Relaxed structures from a DFT study of interstitial Na at the extrinsic stacking fault on (111) in Si (Fd-3m)

They can include metastable forms, forms that only their symmetry keeps from distorting, and reference structures, such as a clean host or a free molecule. Many lattices were held, and may come from another functional. Learned potentials proposed many of the starting structures, and made any amorphous part.

A periodic cell with the fault and a point defect at one site (1 Na and 240 Si atoms, charge +1), relaxed in r2SCAN:
241
Lattice="11.54 -6.6626 0 0 13.3252 0 0 0 31.4439" pbc="T T T"
Si 9.613 -3.334 2.336
Si 3.843 -0.003 2.336
Si 7.689 -0.002 2.335
Si 11.536 -0.003 2.336
Si 1.92 3.328 2.336
Si 5.766 3.328 2.336
Si 9.613 3.329 2.336
Si 3.843 6.659 2.335
Si 7.69 6.66 2.336
Si 11.537 6.66 2.335
Si 1.92 9.991 2.336
Si 5.766 9.991 2.336
Si 11.536 -4.444 3.117
Si 5.766 -1.113 3.117
Si 9.612 -1.112 3.116
Si 3.843 2.218 3.118
Si 7.69 2.218 3.117
Si 11.536 2.218 3.117
Si 1.92 5.549 3.117
Si 5.767 5.549 3.117
Si 9.614 5.55 3.116
Si 3.843 8.88 3.116
Si 7.69 8.881 3.117
Si 1.92 12.212 3.117
Si 11.536 -4.444 5.471
Si 5.767 -1.113 5.471
Si 9.611 -1.112 5.469
Si 3.843 2.218 5.472
Si 7.69 2.219 5.471
Si 11.537 2.218 5.471
Si 1.919 5.55 5.471
Si 5.767 5.55 5.471
Si 9.615 5.551 5.47
Si 3.843 8.879 5.47
Si 7.69 8.881 5.471
Si 1.92 12.212 5.471
Si 11.534 -2.222 6.249
Si 7.692 4.441 6.249
Si 3.843 11.099 6.249
Si 7.69 -2.223 6.253
Si 1.919 1.108 6.252
Si 5.767 1.108 6.252
Si 9.613 1.108 6.253
Si 3.843 4.44 6.252
Si 11.537 4.439 6.253
Si 1.92 7.77 6.253
Si 5.767 7.77 6.253
Si 9.613 7.771 6.253
Si 7.689 -2.223 8.607
Si 11.531 -2.22 8.602
Si 1.918 1.108 8.606
Si 5.768 1.108 8.606
Si 9.614 1.109 8.607
Si 3.843 4.442 8.606
Si 7.696 4.443 8.602
Si 11.537 4.439 8.607
Si 1.919 7.771 8.607
Si 5.767 7.771 8.607
Si 9.613 7.772 8.607
Si 3.843 11.096 8.602
Si 9.612 -3.333 9.39
Si 3.843 -0.009 9.377
Si 7.691 -0.002 9.388
Si 11.536 -0.001 9.39
Si 1.914 3.333 9.377
Si 5.773 3.333 9.377
Si 9.615 3.33 9.389
Si 3.844 6.662 9.389
Si 7.691 6.662 9.389
Si 11.536 6.66 9.388
Si 1.92 9.991 9.389
Si 5.767 9.991 9.39
Si 9.609 -3.332 11.743
Si 3.842 -0.024 11.727
Si 7.692 -0.004 11.741
Si 11.533 0 11.743
Si 1.9 3.341 11.727
Si 5.785 3.341 11.727
Si 9.616 3.331 11.742
Si 3.843 6.664 11.741
Si 7.692 6.663 11.742
Si 11.533 6.659 11.74
Si 1.919 9.989 11.743
Si 5.766 9.989 11.743
Si 3.843 2.219 12.431
Si 11.53 -4.446 12.527
Si 5.772 -1.116 12.528
Si 9.613 -1.113 12.534
Si 7.696 2.216 12.528
Si 11.536 2.219 12.533
Si 1.919 5.557 12.528
Si 5.767 5.557 12.528
Si 9.612 5.55 12.533
Si 3.843 8.883 12.534
Si 7.689 8.882 12.533
Si 1.914 12.209 12.527
Si 3.843 2.22 14.77
Si 11.516 -4.448 14.901
Si 5.779 -1.126 14.901
Si 9.611 -1.111 14.907
Si 7.709 2.215 14.901
Si 11.536 2.22 14.907
Si 1.913 5.57 14.901
Si 5.772 5.57 14.901
Si 9.615 5.552 14.907
Si 3.843 8.88 14.907
Si 7.689 8.882 14.907
Si 1.905 12.199 14.901
Si 9.604 -3.328 15.701
Si 3.842 -0.048 15.675
Si 7.689 -0.002 15.702
Si 11.527 0.003 15.701
Si 9.621 3.335 15.7
Si 1.879 3.353 15.675
Si 5.806 3.353 15.674
Si 3.843 6.662 15.702
Si 7.698 6.666 15.701
Si 11.535 6.661 15.702
Si 1.919 9.983 15.701
Si 5.766 9.983 15.701
Na 3.844 2.22 17.284
Si 9.588 -3.335 18.052
Si 3.843 -0.143 18.107
Si 7.707 -0.012 18.054
Si 11.526 0.021 18.052
Si 9.637 3.327 18.052
Si 1.796 3.402 18.107
Si 5.89 3.401 18.106
Si 3.843 6.682 18.054
Si 7.699 6.683 18.052
Si 11.518 6.651 18.054
Si 1.905 9.973 18.052
Si 5.78 9.973 18.052
Si 9.614 -5.544 18.858
Si 7.68 -2.225 18.858
Si 11.445 -2.17 18.89
Si 1.881 1.087 18.882
Si 5.805 1.087 18.882
Si 9.611 1.118 18.858
Si 3.843 4.484 18.881
Si 7.779 4.492 18.889
Si 1.912 7.765 18.858
Si 5.773 7.765 18.858
Si 3.843 10.999 18.89
Si 0.005 11.1 18.858
Si 7.687 -2.223 21.232
Si 1.913 1.105 21.248
Si 5.773 1.105 21.248
Si 9.613 1.111 21.231
Si 3.843 4.448 21.247
Si 11.539 4.439 21.231
Si 1.918 7.77 21.231
Si 5.768 7.77 21.231
Si 9.613 7.773 21.231
Si 11.524 -2.216 21.256
Si 7.702 4.447 21.255
Si 3.843 11.089 21.256
Si 9.605 -3.335 22.028
Si 3.843 -0.005 22.019
Si 7.697 -0.005 22.026
Si 11.535 0.006 22.028
Si 1.917 3.332 22.019
Si 5.77 3.332 22.018
Si 9.621 3.327 22.028
Si 3.843 6.668 22.026
Si 7.692 6.669 22.028
Si 11.53 6.658 22.026
Si 1.914 9.987 22.028
Si 5.772 9.987 22.028
Si 9.61 -3.335 24.379
Si 3.843 -0.004 24.372
Si 7.692 -0.003 24.377
Si 11.536 0 24.379
Si 1.918 3.33 24.372
Si 5.769 3.33 24.372
Si 9.616 3.328 24.379
Si 3.843 6.663 24.377
Si 7.691 6.663 24.379
Si 11.534 6.659 24.377
Si 1.918 9.99 24.379
Si 5.769 9.99 24.379
Si 11.536 -4.444 25.155
Si 5.768 -1.113 25.155
Si 9.615 -1.113 25.159
Si 3.844 2.219 25.15
Si 7.691 2.218 25.155
Si 11.537 2.219 25.164
Si 9.613 5.55 25.159
Si 1.92 5.551 25.155
Si 5.767 5.551 25.155
Si 3.843 8.883 25.159
Si 7.69 8.881 25.164
Si 1.919 12.212 25.155
Si 11.536 -4.444 27.509
Si 5.766 -1.113 27.509
Si 9.613 -1.113 27.512
Si 3.843 2.218 27.505
Si 7.69 2.218 27.509
Si 11.536 2.218 27.515
Si 1.92 5.549 27.509
Si 5.766 5.549 27.509
Si 9.613 5.549 27.512
Si 3.843 8.881 27.512
Si 7.69 8.881 27.515
Si 1.92 12.212 27.509
Si 7.69 -2.223 28.292
Si 11.537 -2.224 28.291
Si 1.92 1.108 28.289
Si 5.766 1.108 28.289
Si 9.612 1.108 28.292
Si 3.843 4.438 28.289
Si 7.689 4.439 28.292
Si 11.537 4.44 28.293
Si 1.92 7.77 28.292
Si 5.766 7.77 28.292
Si 9.614 7.77 28.293
Si 3.843 11.102 28.291
Si 7.689 -2.223 30.645
Si 11.537 -2.224 30.645
Si 1.92 1.108 30.643
Si 5.766 1.108 30.643
Si 9.612 1.108 30.645
Si 3.843 4.438 30.643
Si 7.689 4.439 30.645
Si 11.537 4.439 30.646
Si 1.92 7.77 30.645
Si 5.766 7.77 30.646
Si 9.614 7.77 30.646
Si 3.843 11.102 30.645
Si 9.613 -3.334 31.426
Si 3.843 -0.003 31.426
Si 7.689 -0.002 31.426
Si 11.536 -0.003 31.426
Si 1.92 3.328 31.426
Si 5.766 3.328 31.426
Si 9.613 3.329 31.426
Si 3.843 6.659 31.426
Si 7.69 6.66 31.426
Si 11.537 6.66 31.426
Si 1.92 9.991 31.426
Si 5.766 9.991 31.426
